Relaxed crystal structures

RbHSeO3 (P-1), relaxed in r2SCAN:
{"group": "P-1", "cell": {"a": 5.227, "b": 5.904, "c": 6.875, "alpha": 109.93, "beta": 107.16, "gamma": 91.25}, "sites": [["Rb", "2i", 0.1393, 0.3615, 0.2714], ["H", "2i", 0.2501, 0.9033, 0.4564], ["Se", "2i", 0.4442, 0.1749, 0.8206], ["O", "2i", 0.2394, 0.8482, 0.19], ["O", "2i", 0.2651, 0.8953, 0.6021], ["O", "2i", 0.3448, 0.3896, 0.7215]]}

Rb2TlBiO3 (R3m), relaxed in r2SCAN:
{"group": "R3m", "cell": {"a": 6.358, "c": 14.877}, "sites": [["Rb", "3a", 0, 0, 0.99], ["Rb", "3a", 0, 0, 0.4855], ["Tl", "3a", 0, 0, 0.2401], ["Bi", "3a", 0, 0, 0.7319], ["O", "9b", 0.505, 0.495, -0.0023]]}

RbBiO2 (Ima2), relaxed in r2SCAN:
{"group": "Ima2", "cell": {"a": 5.97, "b": 5.504, "c": 11.378}, "sites": [["Rb", "4b", 0.25, 0.737, 0.235], ["Bi", "4b", 0.25, 0.2479, -0.014], ["O", "4a", 0, 0, 0.9397], ["O", "4b", 0.25, 0.2341, 0.1612]]}

Rb3Pb3BiO6 (R3), relaxed in r2SCAN:
{"group": "R3", "cell": {"a": 12.5, "c": 7.535}, "sites": [["Bi", "3a", 0, 0, 0.008], ["Pb", "9b", 0.1556, 0.324, 0.3299], ["Rb", "9b", 0.8525, 0.1743, 0.1706], ["O", "9b", 0.0937, 0.1709, 0.1279], ["O", "9b", 0.2503, 0.997, 0.5114]]}

Rb3TlPb4O6 (R3), relaxed in r2SCAN:
{"group": "R3", "cell": {"a": 12.365, "c": 7.59}, "sites": [["Pb", "3a", 0, 0, 0.005], ["Pb", "9b", 0.1644, 0.3339, 0.3348], ["Rb", "9b", 0.8531, 0.1777, 0.1817], ["Tl", "3a", 0, 0, 0.4463], ["O", "9b", 0.0976, 0.1697, 0.1633], ["O", "9b", 0.2415, 0.9932, 0.5138]]}

Rb3NaPb4O6 (R3), relaxed in r2SCAN:
{"group": "R3", "cell": {"a": 12.124, "c": 7.494}, "sites": [["Pb", "3a", 0, 0, 0.005], ["Pb", "9b", 0.1683, 0.3313, 0.3506], ["Rb", "9b", 0.854, 0.1794, 0.1914], ["Na", "3a", 0, 0, 0.4139], ["O", "9b", 0.1005, 0.1706, 0.1682], ["O", "9b", 0.2271, 0.9976, 0.5253]]}

Rb2Po2O5 (Imm2), relaxed in r2SCAN:
{"group": "Imm2", "cell": {"a": 6.516, "b": 8.206, "c": 6.536}, "sites": [["Rb", "2a", 0, 0, 0.4903], ["Rb", "2b", 0, 0.5, 0.49], ["Po", "4d", 0, 0.2449, 0.0007], ["O", "2a", 0, 0, 0.9336], ["O", "8e", 0.2262, 0.2433, 0.2052]]}

CsRbPo2O5 (Amm2), relaxed in r2SCAN:
{"group": "Amm2", "cell": {"a": 8.359, "b": 6.67, "c": 6.64}, "sites": [["Cs", "2a", 0, 0, 0.49], ["Rb", "2b", 0.5, 0, 0.4863], ["Po", "4c", 0.248, 0, 0.001], ["O", "2a", 0, 0, 0.9762], ["O", "8f", 0.2707, 0.2207, 0.1981]]}

Rb2Po2O5 (Pba2), relaxed in r2SCAN:
{"group": "Pba2", "cell": {"a": 6.129, "b": 11.964, "c": 4.705}, "sites": [["Rb", "4c", 0.2748, 0.3663, 0.48], ["Po", "4c", 0.2494, 0.1232, -0.0092], ["O", "2a", 0, 0, 0.9625], ["O", "4c", 0.2705, 0.1162, 0.4107], ["O", "4c", 0.044, 0.2516, 0.9632]]}

Rb2Po2O5 (Pba2), relaxed in PBE0:
{"group": "Pba2", "cell": {"a": 6.159, "b": 11.955, "c": 4.804}, "sites": [["Rb", "4c", 0.2699, 0.3664, 0.48], ["Po", "4c", 0.2425, 0.1242, 0.9913], ["O", "2a", 0, 0, 0.9606], ["O", "4c", 0.2643, 0.1169, 0.3974], ["O", "4c", 0.0386, 0.2509, 0.962]]}

Rb2Po2O5 (P21/c), relaxed in r2SCAN:
{"group": "P2_1/a", "cell": {"a": 11.99, "b": 6.137, "c": 4.671, "beta": 90.29}, "sites": [["Rb", "4e", 0.3662, 0.2745, 0.5019], ["Po", "4e", 0.1231, 0.2493, 0.0159], ["O", "2a", 0, 0, 0], ["O", "4e", 0.1155, 0.2735, 0.4394], ["O", "4e", 0.2511, 0.0433, 0.9998]]}

Rb2Po2O5 (Ima2), relaxed in r2SCAN:
{"group": "Ima2", "cell": {"a": 15.514, "b": 6.974, "c": 6.899}, "sites": [["Rb", "8c", 0.1104, 0.528, 0], ["Po", "4a", 0, 0, 0.9545], ["Po", "4b", 0.25, 0.0566, 0.0578], ["O", "8c", 1.0146, 0.2864, 0.2693], ["O", "8c", 0.1469, -0.0724, -0.0672], ["O", "4b", 0.25, 0.2115, 0.3967]]}
